Relaxed structures from a DFT study of N on O's site in amorphous In-Ga-Zn oxide (In:Ga:Zn = 3:1:2)

They can include metastable forms and reference structures, such as a clean host or a free molecule. Learned potentials proposed many of the starting structures, and made any amorphous part.

A periodic cell (Ga12In36O96Zn24), relaxed in r2SCAN:
168
Lattice="12.9662 0 0 0 12.9662 0 0 0 12.9662" pbc="T T T"
Ga 0.727 0.336 0.016
Zn 4.578 7.053 0.045
O 6.898 8.705 0.059
Ga 8.831 12.137 0.29
In 10.749 2.274 0.706
In 12.256 5.226 0.733
Zn 3.95 0.079 0.877
Zn 7.299 1.89 0.867
O 1.192 4.396 0.887
Zn 8.045 4.884 1.028
O 6.298 5.888 0.975
O 12.648 12.118 0.985
O 8.794 3.097 1.081
O 5.014 11.25 1.061
O 2.109 0.44 1.204
In 10.963 9.028 1.177
Zn 4.971 4.503 1.417
O 9.782 10.991 1.392
O 7.67 0.041 1.51
In 0.779 10.462 1.548
In 3.613 9.743 1.712
O 5.889 2.834 1.792
O 4.65 7.995 1.797
O 11.808 7.024 1.922
In 6.865 7.845 1.926
O 1.616 8.435 1.861
O 11.306 3.893 2.066
O 9.048 8.298 2.115
Ga 2.02 4.228 2.532
O 3.546 5.272 2.483
In 11.298 12.122 2.584
O 10.451 1.173 2.724
In 6.046 12.009 2.748
O 8.563 5.447 2.815
O 11.962 10.032 2.848
O 4.309 0.397 2.862
Zn 9.635 3.641 2.917
Zn 0.613 7.176 2.93
O 6.905 9.903 2.954
O 2.337 10.898 2.963
In 10.108 6.794 3.148
In 2.058 0.56 3.258
Zn 8.666 0.64 3.338
O 2.636 2.672 3.354
In 4.863 2.291 3.53
O 0.759 5.27 3.461
In 8.942 9.958 3.524
In 4.162 6.791 3.682
O 12.954 0.081 3.85
O 6.306 7.073 3.852
O 6.91 0.486 4.084
O 9.67 11.849 4.053
In 7.188 4.998 4.337
Zn 11.612 1.487 4.391
Zn 2.047 9.517 4.393
O 8.599 3.183 4.451
O 5.378 4.048 4.509
O 10.071 8.411 4.616
O 3.894 8.713 4.624
O 10.872 5.656 4.711
O 0.642 8.157 4.675
Zn 11.898 9.245 4.735
O 5.244 11.197 4.664
Ga 12.549 4.798 4.783
In 6.061 9.179 4.782
O 11.842 3.165 5.258
O 2.37 0.345 5.355
O 3.558 6.218 5.632
O 7.817 10.418 5.587
In 3.602 11.655 5.833
In 6.725 12.31 5.823
O 1.68 10.75 5.889
In 0.19 12.285 5.909
In 9.841 3.751 5.96
O 8.165 5.698 6.001
O 11.723 10.693 6.019
O 11.252 0.487 6.116
In 9.917 11.814 6.196
In 4.173 4.37 6.318
O 0.358 5.549 6.274
In 10.163 6.936 6.315
Ga 0.59 7.343 6.404
O 4.359 2.294 6.51
O 6.195 8.107 6.596
O 8.344 0.115 6.809
In 4.04 7.947 6.806
O 11.896 8.034 6.849
In 2.334 1.737 6.943
O 5.103 12.608 7.112
Ga 7.074 6.532 7.276
Zn 7.975 9.488 7.302
O 3.873 10.102 7.339
O 10.433 5.116 7.368
O 0.525 0.776 7.483
O 2.211 3.75 7.514
O 5.643 5.228 7.497
O 1.927 8.066 7.457
O 8.812 7.788 7.592
O 9.915 2.488 7.744
Zn 11.737 1.633 7.785
Zn 1.913 10.056 7.842
Zn 0.49 4.657 8.002
O 9.69 10.583 7.989
In 11.639 9.739 8.066
Ga 8.653 1.203 8.232
In 5.166 1.5 8.324
O 0.33 10.986 8.443
O 7.183 2.191 8.728
O 6.827 10.251 8.753
In 4.928 11.162 8.841
O 2.796 1.057 8.931
O 12.171 3.452 8.942
Ga 10.439 4.185 8.915
O 4.391 7.588 8.853
O 0.499 6.225 9.157
O 7.136 6.586 9.164
Zn 2.696 3.347 9.414
In 0.925 12.754 9.386
In 2.379 7.132 9.456
Zn 9.072 7.268 9.471
In 5.213 5.415 9.56
O 8.989 0.124 9.69
O 4.615 3.027 9.66
O 11.731 8.577 9.799
O 2.937 11.341 9.751
O 5.415 12.944 9.785
O 11.915 0.851 9.914
In 6.138 8.41 9.95
In 8.619 10.857 9.904
O 3.152 5.285 10.013
O 10.501 5.967 9.953
O 9.354 3.535 10.282
Ga 12.149 6.839 10.277
Ga 7.635 2.971 10.356
O 8.252 8.784 10.427
O 1.9 8.739 10.643
Zn 3.409 0.202 10.679
Ga 10.493 0.073 10.822
In 12.561 2.714 10.937
O 1.549 3.235 10.941
O 6.515 4.314 10.935
O 4.957 9.977 10.949
O 10.468 11.203 10.902
Ga 3.059 10.089 11.117
O 5.432 6.908 11.277
Zn 6.456 0.066 11.37
Zn 11.487 9.664 11.37
O 1.502 12.947 11.365
Zn 9.865 4.986 11.576
In 5.052 2.735 11.7
O 7.062 1.874 11.793
Zn 6.896 5.934 11.936
O 7.605 11.553 11.914
O 12.902 6.467 11.979
In 2.254 4.837 12.056
O 4.583 0.712 12.177
O 11.336 3.956 12.215
Zn 8.573 8.211 12.304
O 10.397 8.356 12.333
O 9.889 0.551 12.535
O 8.688 6.067 12.548
O 2.777 6.751 12.573
In 1.251 8.085 12.63
Zn 6.085 10.369 12.58
O 12.519 1.691 12.766
O 4.024 4.041 12.783
O 12.711 9.505 12.92
O 2.553 10.14 12.903

A periodic cell (Ga12In36O96Zn24), relaxed in r2SCAN:
168
Lattice="12.9662 0 0 0 12.9662 0 0 0 12.9662" pbc="T T T"
Ga 0.729 0.332 0.011
Zn 4.554 7.101 0.016
O 6.77 8.686 0.038
Ga 8.779 12.137 0.371
In 10.732 2.248 0.631
In 12.167 5.281 0.703
Zn 7.403 1.912 0.846
O 1.137 4.593 0.818
Zn 3.992 0.121 0.872
O 12.591 12.124 0.917
O 8.87 3.148 1.096
Zn 8.032 4.888 1.116
O 6.278 5.87 1.064
O 4.976 11.267 1.083
O 2.137 0.264 1.177
In 10.926 9.072 1.193
Zn 4.944 4.441 1.53
In 0.756 10.512 1.516
O 9.714 10.985 1.484
O 7.64 0.077 1.564
In 3.561 9.759 1.719
O 4.549 7.968 1.805
O 1.566 8.48 1.847
O 6.094 2.913 1.872
O 11.714 7.058 1.891
In 6.779 7.89 1.926
O 11.469 3.784 2.115
O 8.925 8.283 2.089
O 10.626 1.191 2.522
Ga 1.801 4.259 2.495
In 11.317 12.175 2.621
O 3.501 5.012 2.692
In 6.05 12.023 2.74
O 11.952 10.074 2.845
O 4.35 0.593 2.853
O 8.628 5.333 2.941
Zn 0.493 7.299 2.926
Zn 9.748 3.635 2.975
O 6.847 9.94 2.951
O 2.316 10.923 2.975
O 1.424 2.576 3.119
In 2.1 0.558 3.218
In 10.037 6.898 3.196
Zn 12.408 2.167 3.317
O 0.753 5.454 3.468
In 8.899 10.049 3.5
Zn 8.855 0.847 3.557
In 4.006 6.788 3.641
In 5.55 2.111 3.704
O 0.009 0.107 3.76
O 6.184 7.117 3.835
O 6.903 0.517 4.143
O 9.629 11.973 4.101
O 8.952 2.659 4.42
In 7.116 5.234 4.357
Zn 1.975 9.589 4.419
O 5.558 3.952 4.613
O 9.992 8.554 4.575
O 3.816 8.714 4.619
O 5.179 11.248 4.639
O 10.981 5.825 4.652
O 0.576 8.241 4.699
Ga 12.571 4.888 4.785
In 5.984 9.21 4.782
Zn 11.807 9.29 4.777
O 12.139 3.128 5.007
O 2.37 0.426 5.322
O 3.6 6.185 5.621
O 7.732 10.415 5.573
In 3.543 11.701 5.845
In 0.106 12.459 5.787
O 1.603 10.858 5.894
In 6.681 12.264 5.867
In 10.318 2.774 5.96
O 8.097 5.877 5.981
O 11.716 10.794 6.038
In 9.92 11.903 6.233
O 11.183 0.643 6.276
In 4.205 4.343 6.322
O 0.354 5.571 6.313
In 10.133 6.647 6.394
Ga 0.511 7.371 6.399
O 4.357 2.282 6.522
O 6.146 8.145 6.601
O 8.281 0.133 6.827
In 3.996 7.943 6.797
O 11.788 8.001 6.824
In 2.307 1.731 6.966
O 10.399 4.668 7.108
O 5.061 12.596 7.13
Ga 7.02 6.582 7.299
Zn 8.008 9.459 7.262
O 3.804 10.113 7.324
O 1.885 8.058 7.429
O 2.196 3.734 7.528
O 5.624 5.245 7.516
O 0.567 0.639 7.559
O 8.887 7.781 7.604
Zn 1.824 10.04 7.762
O 9.926 2.255 7.99
Zn 0.467 4.623 8.005
In 11.552 9.705 8.05
O 9.636 10.612 7.971
Zn 11.77 1.407 8.106
Ga 8.544 1.094 8.345
In 5.103 1.484 8.368
O 0.283 10.808 8.607
O 6.804 10.212 8.735
O 7.124 2.164 8.776
Ga 10.386 4.065 8.822
In 4.899 11.133 8.837
O 2.875 1.064 8.924
O 4.351 7.599 8.851
O 12.17 3.396 8.966
O 0.476 6.213 9.138
O 7.115 6.615 9.165
Zn 2.694 3.353 9.421
In 2.342 7.138 9.442
In 0.982 12.59 9.419
Zn 9.091 7.316 9.485
In 5.202 5.416 9.574
O 4.613 3.062 9.691
O 8.876 0.033 9.798
O 10.468 5.888 9.811
O 11.521 8.494 9.767
O 2.915 11.36 9.774
O 5.43 12.9 9.799
In 8.577 10.8 9.924
O 11.91 0.779 10.024
O 3.135 5.303 10.023
In 6.107 8.401 9.954
Ga 12.091 6.795 10.221
O 9.322 3.537 10.273
Ga 7.611 2.991 10.365
O 8.204 8.765 10.472
O 1.853 8.732 10.641
Zn 3.426 0.222 10.704
O 4.914 9.965 10.938
O 10.455 11.136 10.862
Ga 10.451 12.96 10.859
In 12.58 2.733 10.966
O 1.571 3.239 10.959
O 6.503 4.33 10.965
Ga 3.019 10.073 11.112
Zn 6.514 0.082 11.347
O 5.42 6.882 11.282
O 1.522 0.031 11.358
Zn 11.459 9.596 11.352
Zn 9.814 5 11.509
In 5.059 2.764 11.726
O 7.078 1.89 11.812
O 12.799 6.514 11.941
Zn 6.861 5.917 12.017
O 7.575 11.536 11.982
In 2.288 4.852 12.05
O 4.611 0.747 12.175
O 11.286 3.973 12.213
Zn 8.496 8.201 12.363
O 10.311 8.398 12.375
O 9.853 0.502 12.547
O 8.672 6.043 12.583
O 2.755 6.781 12.57
In 1.195 8.078 12.626
Zn 6.027 10.395 12.573
O 12.577 1.743 12.794
O 4.022 4.028 12.864
O 12.67 9.509 12.905
O 2.527 10.138 12.894

A periodic cell (Ga12In36NO95Zn24, charge +1), relaxed in r2SCAN:
168
Lattice="12.9662 0 0 0 12.9662 0 0 0 12.9662" pbc="T T T"
Ga 0.707 0.338 0.006
Zn 4.528 7.08 0.032
O 6.805 8.705 0.033
Ga 8.742 12.128 0.35
In 10.66 2.246 0.45
In 12.277 5.558 0.475
Zn 3.984 0.126 0.839
O 1.041 4.489 0.793
Zn 7.367 1.889 0.868
O 8.834 3.163 1.008
O 12.576 12.18 1
Zn 7.976 4.885 1.097
O 6.247 5.878 1.061
O 4.94 11.252 1.06
O 2.128 0.34 1.155
In 10.872 9.109 1.194
O 7.482 0.019 1.426
O 9.693 11.006 1.489
Zn 4.941 4.421 1.556
In 0.7 10.521 1.564
In 3.537 9.769 1.717
O 4.547 7.99 1.801
O 6.133 2.938 1.94
O 11.711 7.028 1.868
In 6.772 7.904 1.911
O 1.551 8.514 1.871
O 8.945 8.273 2.121
N 11.1 2.363 2.535
Ga 1.793 4.234 2.474
O 10.238 1.06 2.563
O 3.452 5.059 2.633
In 6.036 12.003 2.714
In 11.274 12.17 2.682
O 4.358 0.574 2.831
O 8.65 5.25 2.928
Zn 0.514 7.279 2.928
O 6.85 9.926 2.946
O 11.902 10.061 2.867
Zn 9.584 3.506 2.981
O 2.293 10.967 2.97
In 2.153 0.474 3.21
O 1.587 2.574 3.237
In 10.033 6.845 3.188
O 0.621 5.382 3.365
Zn 12.675 2.089 3.633
In 4.026 6.787 3.627
In 8.885 10.005 3.563
In 5.502 2.101 3.739
O 0.002 0.078 3.802
O 6.204 7.096 3.814
Zn 8.776 0.842 3.909
O 6.857 0.492 4.155
O 9.614 11.925 4.158
In 7.115 5.196 4.359
Zn 1.983 9.584 4.416
O 8.826 2.698 4.597
O 5.499 3.981 4.576
O 10.96 5.72 4.633
O 9.998 8.465 4.61
O 3.813 8.716 4.597
O 5.174 11.233 4.629
O 0.582 8.227 4.684
Ga 12.607 4.9 4.842
In 5.973 9.192 4.769
Zn 11.803 9.258 4.794
O 2.373 0.395 5.321
O 12.299 3.145 5.258
O 3.593 6.196 5.602
O 7.721 10.378 5.569
In 0.127 12.415 5.831
O 1.615 10.828 5.903
In 3.552 11.682 5.855
In 6.672 12.221 5.879
In 10.345 2.902 5.97
O 8.104 5.868 5.963
O 11.719 10.77 6.038
O 11.194 0.634 6.26
In 4.189 4.352 6.312
O 0.455 5.614 6.29
In 10.122 6.688 6.348
In 9.938 11.901 6.28
Ga 0.537 7.408 6.418
O 4.374 2.279 6.488
O 6.148 8.129 6.586
O 8.28 0.154 6.783
In 4.006 7.942 6.788
O 11.799 8.003 6.817
In 2.325 1.732 6.944
O 10.431 4.744 7.144
O 5.06 12.605 7.125
Ga 7.022 6.569 7.287
Zn 7.994 9.442 7.267
O 3.835 10.109 7.33
O 1.912 8.09 7.433
O 2.228 3.739 7.516
O 5.629 5.234 7.497
O 0.59 0.648 7.555
O 8.873 7.768 7.597
Zn 1.86 10.058 7.802
O 9.945 2.299 7.973
Zn 0.493 4.617 7.958
In 11.56 9.72 8.037
O 9.631 10.599 7.969
Zn 11.77 1.405 8.056
Ga 8.561 1.121 8.304
In 5.13 1.512 8.35
O 0.288 10.829 8.587
O 6.809 10.209 8.724
O 7.157 2.195 8.773
Ga 10.398 4.086 8.839
O 4.366 7.57 8.836
In 4.923 11.156 8.832
O 2.886 1.124 8.929
O 12.188 3.433 8.969
O 0.483 6.243 9.04
O 7.108 6.606 9.161
Zn 2.71 3.342 9.414
In 2.357 7.128 9.419
In 0.958 12.606 9.425
Zn 9.074 7.306 9.471
In 5.208 5.407 9.559
O 8.915 0.034 9.733
O 4.641 3.101 9.668
O 11.51 8.528 9.745
O 2.922 11.388 9.739
O 10.473 5.897 9.831
O 5.448 12.931 9.777
In 6.103 8.399 9.948
In 8.57 10.804 9.921
O 11.918 0.769 9.963
O 3.135 5.308 10.054
Ga 12.101 6.834 10.104
O 9.385 3.512 10.328
Ga 7.649 2.989 10.38
O 8.208 8.758 10.461
O 1.917 8.746 10.602
Zn 3.42 0.249 10.679
Ga 10.463 12.949 10.816
In 12.613 2.744 10.912
O 4.933 9.989 10.915
O 10.453 11.126 10.867
O 1.599 3.233 10.967
O 6.535 4.339 10.962
Ga 3.051 10.113 11.082
O 5.386 6.894 11.289
Zn 6.502 0.081 11.352
Zn 11.447 9.583 11.361
O 1.52 12.959 11.368
Zn 9.793 5.031 11.522
In 5.079 2.772 11.701
O 7.08 1.889 11.806
O 12.907 6.638 11.79
O 7.58 11.517 11.919
Zn 6.838 5.94 12.01
O 4.607 0.757 12.149
In 2.32 4.836 12.067
O 11.308 4.082 12.323
Zn 8.513 8.19 12.335
O 10.343 8.335 12.386
O 9.823 0.488 12.502
O 12.496 1.683 12.649
O 8.646 6.063 12.591
In 1.269 8.192 12.588
Zn 6.032 10.399 12.566
O 2.703 6.746 12.7
O 4.029 3.987 12.886
O 12.655 9.533 12.928
O 2.521 10.117 12.863

A periodic cell (Ga12In36NO95Zn24, charge +1), relaxed in HSE06:
168
Lattice="12.9662 0 0 0 12.9662 0 0 0 12.9662" pbc="T T T"
Ga 0.713 0.333 0.014
Zn 4.518 7.109 0.02
O 6.796 8.705 0.049
In 10.673 2.25 0.443
Ga 8.741 12.135 0.356
In 12.286 5.564 0.464
Zn 3.982 0.128 0.845
Zn 7.376 1.892 0.846
O 1.053 4.527 0.802
O 8.843 3.166 1
O 12.601 12.172 1.022
Zn 8.009 4.909 1.103
O 6.258 5.882 1.064
O 4.936 11.246 1.07
O 2.13 0.366 1.169
In 10.86 9.117 1.202
O 7.46 0.015 1.41
Zn 4.943 4.429 1.545
O 9.692 11.015 1.497
In 0.69 10.495 1.573
In 3.526 9.766 1.695
O 4.537 7.997 1.808
O 1.534 8.497 1.846
O 6.133 2.938 1.918
O 11.687 7.005 1.863
In 6.76 7.913 1.916
O 8.933 8.272 2.135
N 11.066 2.293 2.518
Ga 1.791 4.256 2.484
O 10.247 1.022 2.595
O 3.46 5.062 2.647
In 6.029 11.996 2.713
In 11.285 12.154 2.687
O 4.366 0.585 2.837
O 8.663 5.242 2.945
Zn 0.489 7.289 2.927
O 11.896 10.054 2.86
O 2.289 10.931 2.947
Zn 9.561 3.464 2.972
O 6.847 9.925 2.964
In 2.153 0.517 3.216
O 1.566 2.591 3.226
In 10.026 6.852 3.192
O 0.623 5.394 3.381
Zn 12.655 2.091 3.623
In 4.036 6.784 3.635
In 8.874 9.999 3.574
In 5.549 2.093 3.701
O 0.013 0.077 3.815
O 6.199 7.091 3.802
Zn 8.797 0.809 3.952
O 6.864 0.472 4.149
O 9.631 11.89 4.182
In 7.114 5.213 4.354
Zn 1.992 9.587 4.421
O 8.847 2.67 4.608
O 5.552 3.939 4.591
O 10.969 5.77 4.646
O 9.992 8.479 4.599
O 3.816 8.695 4.613
O 5.168 11.236 4.628
O 0.576 8.237 4.688
Ga 12.597 4.916 4.847
In 5.957 9.201 4.774
Zn 11.794 9.263 4.805
O 12.253 3.166 5.229
O 2.403 0.419 5.318
O 3.636 6.172 5.605
O 7.692 10.367 5.571
In 0.133 12.418 5.833
O 1.639 10.855 5.893
In 3.565 11.704 5.859
In 6.678 12.214 5.874
In 10.334 2.916 5.984
O 8.092 5.876 5.957
O 11.739 10.774 6.053
O 11.205 0.62 6.277
In 4.228 4.338 6.313
O 0.438 5.623 6.298
In 9.962 11.897 6.295
In 10.117 6.689 6.357
Ga 0.527 7.414 6.415
O 4.366 2.289 6.538
O 6.131 8.118 6.568
O 8.291 0.134 6.775
In 4.003 7.934 6.786
O 11.794 8.009 6.826
In 2.329 1.728 6.961
O 10.405 4.745 7.149
O 5.08 12.603 7.12
Ga 7.012 6.574 7.279
Zn 8 9.448 7.269
O 3.844 10.119 7.324
O 1.914 8.083 7.421
O 2.21 3.723 7.526
O 5.635 5.227 7.514
O 0.602 0.635 7.553
O 8.867 7.764 7.587
Zn 1.868 10.056 7.78
O 9.941 2.295 7.966
Zn 0.496 4.624 7.97
In 11.575 9.725 8.046
O 9.647 10.593 7.968
Zn 11.771 1.393 8.063
Ga 8.56 1.114 8.291
In 5.124 1.5 8.364
O 0.302 10.83 8.585
O 6.812 10.21 8.731
O 7.152 2.175 8.765
Ga 10.396 4.088 8.841
O 4.361 7.573 8.826
In 4.927 11.153 8.825
O 2.876 1.1 8.931
O 12.175 3.436 8.984
O 0.495 6.246 9.058
O 7.097 6.626 9.149
Zn 2.717 3.353 9.416
In 2.364 7.124 9.416
In 0.977 12.598 9.421
Zn 9.06 7.306 9.461
In 5.208 5.427 9.559
O 8.919 0.026 9.716
O 4.633 3.073 9.68
O 11.531 8.54 9.747
O 2.935 11.379 9.748
O 10.478 5.908 9.829
O 5.443 12.917 9.773
In 6.104 8.402 9.941
In 8.574 10.8 9.92
O 11.915 0.77 9.968
O 3.154 5.316 10.054
Ga 12.104 6.844 10.102
O 9.357 3.533 10.306
Ga 7.629 3.001 10.355
O 8.202 8.763 10.458
O 1.929 8.731 10.597
Zn 3.42 0.238 10.683
Ga 10.455 12.952 10.811
In 12.623 2.73 10.908
O 6.514 4.345 10.936
O 4.941 9.978 10.908
O 10.444 11.134 10.86
O 1.581 3.278 10.958
Ga 3.063 10.093 11.071
Zn 6.503 0.091 11.344
O 5.392 6.911 11.282
Zn 11.436 9.59 11.368
O 1.509 12.96 11.365
Zn 9.802 5.028 11.514
In 5.071 2.767 11.695
O 7.068 1.907 11.787
O 12.881 6.664 11.798
O 7.584 11.527 11.919
Zn 6.813 5.918 12.021
In 2.335 4.84 12.072
O 4.604 0.763 12.15
O 11.312 4.082 12.335
Zn 8.497 8.181 12.33
O 10.32 8.374 12.405
O 9.824 0.495 12.501
O 12.501 1.678 12.641
O 8.635 6.058 12.567
In 1.263 8.197 12.576
Zn 6.04 10.401 12.564
O 2.698 6.754 12.67
O 2.532 10.098 12.847
O 4.036 3.987 12.875
O 12.651 9.529 12.936

A periodic cell (Ga12In36O96Zn24), relaxed in HSE06:
168
Lattice="12.9662 0 0 0 12.9662 0 0 0 12.9662" pbc="T T T"
Ga 0.742 0.332 0.013
Zn 4.54 7.128 0.008
O 6.764 8.684 0.053
Ga 8.776 12.142 0.38
In 10.738 2.241 0.632
In 12.166 5.269 0.7
Zn 7.412 1.918 0.831
O 1.136 4.606 0.832
Zn 3.991 0.126 0.882
O 12.632 12.114 0.934
O 8.882 3.148 1.093
Zn 8.059 4.907 1.124
O 6.285 5.868 1.069
O 4.977 11.266 1.098
O 2.142 0.328 1.191
In 10.927 9.067 1.197
Zn 4.943 4.441 1.526
In 0.755 10.479 1.513
O 9.716 10.994 1.494
O 7.637 0.081 1.571
In 3.56 9.758 1.702
O 4.545 7.979 1.812
O 1.55 8.459 1.824
O 6.099 2.914 1.86
O 11.688 7.043 1.889
In 6.772 7.897 1.929
O 11.467 3.775 2.101
O 8.911 8.277 2.09
O 10.646 1.171 2.506
Ga 1.8 4.284 2.511
In 11.343 12.171 2.616
O 3.506 5.025 2.704
In 6.041 12.021 2.748
O 11.953 10.075 2.827
O 4.362 0.607 2.863
Zn 0.469 7.307 2.926
O 2.315 10.886 2.947
Zn 9.745 3.624 2.968
O 8.639 5.335 2.958
O 6.849 9.945 2.966
O 1.426 2.605 3.138
In 2.103 0.607 3.227
In 10.028 6.915 3.205
Zn 12.408 2.182 3.318
O 0.745 5.465 3.481
In 8.899 10.06 3.481
Zn 8.872 0.821 3.554
In 5.593 2.104 3.676
In 4.025 6.787 3.652
O 0.025 0.113 3.773
O 6.187 7.113 3.825
O 6.904 0.501 4.145
O 9.648 11.96 4.11
O 8.979 2.626 4.416
In 7.12 5.249 4.357
Zn 1.989 9.591 4.421
O 9.991 8.591 4.543
O 5.607 3.921 4.622
O 3.825 8.694 4.633
O 5.173 11.251 4.64
O 10.986 5.875 4.665
O 0.569 8.256 4.701
Ga 12.556 4.906 4.793
In 5.979 9.221 4.787
Zn 11.8 9.308 4.779
O 12.106 3.154 4.996
O 2.395 0.449 5.323
O 3.646 6.164 5.627
O 7.707 10.409 5.575
In 0.116 12.464 5.788
O 1.629 10.883 5.883
In 3.558 11.725 5.852
In 6.691 12.257 5.864
In 10.315 2.757 5.964
O 8.088 5.88 5.981
O 11.734 10.81 6.047
In 9.942 11.909 6.235
O 11.189 0.646 6.283
In 4.253 4.333 6.319
O 0.337 5.585 6.319
In 10.133 6.631 6.416
Ga 0.497 7.383 6.394
O 4.342 2.297 6.565
O 6.132 8.134 6.583
O 8.291 0.109 6.827
In 3.997 7.939 6.794
O 11.779 8.01 6.832
In 2.302 1.732 6.982
O 10.383 4.656 7.104
O 5.082 12.593 7.124
Ga 7.013 6.59 7.294
Zn 8.021 9.465 7.259
O 3.815 10.121 7.319
O 1.888 8.052 7.417
O 2.164 3.716 7.548
O 5.634 5.237 7.537
O 0.567 0.631 7.554
O 8.883 7.772 7.593
Zn 1.833 10.037 7.738
O 9.912 2.247 7.981
Zn 0.451 4.628 8.009
O 9.653 10.607 7.963
Zn 11.767 1.398 8.119
In 11.566 9.71 8.057
Ga 8.534 1.084 8.338
In 5.085 1.464 8.378
O 0.299 10.809 8.599
O 6.805 10.209 8.743
O 7.107 2.141 8.77
Ga 10.373 4.055 8.816
O 4.345 7.598 8.842
In 4.901 11.127 8.833
O 2.864 0.995 8.9
O 12.148 3.395 8.978
O 0.483 6.213 9.153
O 7.102 6.642 9.157
Zn 2.691 3.392 9.427
In 2.341 7.132 9.431
In 1.014 12.58 9.405
Zn 9.077 7.319 9.477
In 5.196 5.456 9.573
O 4.58 3.01 9.707
O 8.871 0.023 9.787
O 10.468 5.897 9.805
O 11.547 8.503 9.768
O 2.928 11.335 9.787
O 5.425 12.882 9.795
In 8.585 10.794 9.915
O 11.896 0.786 10.031
O 3.153 5.317 10.038
In 6.112 8.411 9.955
O 9.281 3.561 10.246
Ga 12.09 6.798 10.221
Ga 7.578 3.004 10.339
O 8.203 8.773 10.472
Zn 3.429 0.202 10.705
O 1.876 8.699 10.656
O 10.451 11.14 10.844
O 6.462 4.335 10.932
O 4.924 9.951 10.94
Ga 10.44 12.96 10.856
In 12.574 2.726 10.968
O 1.544 3.281 10.951
Ga 3.032 10.048 11.114
O 1.516 0.031 11.349
Zn 6.52 0.093 11.334
O 5.422 6.903 11.282
Zn 11.45 9.601 11.356
Zn 9.817 4.994 11.494
In 5.04 2.751 11.719
O 7.06 1.912 11.797
Zn 6.827 5.889 12.032
O 12.772 6.52 11.951
O 7.575 11.549 11.991
In 2.296 4.843 12.07
O 4.609 0.744 12.176
O 11.283 3.963 12.212
Zn 8.486 8.183 12.361
O 10.293 8.432 12.391
O 9.847 0.5 12.544
O 8.655 6.032 12.558
O 2.744 6.764 12.59
In 1.185 8.059 12.622
Zn 6.038 10.396 12.578
O 12.567 1.725 12.782
O 4.02 4.006 12.865
O 12.671 9.494 12.906
O 2.538 10.132 12.889
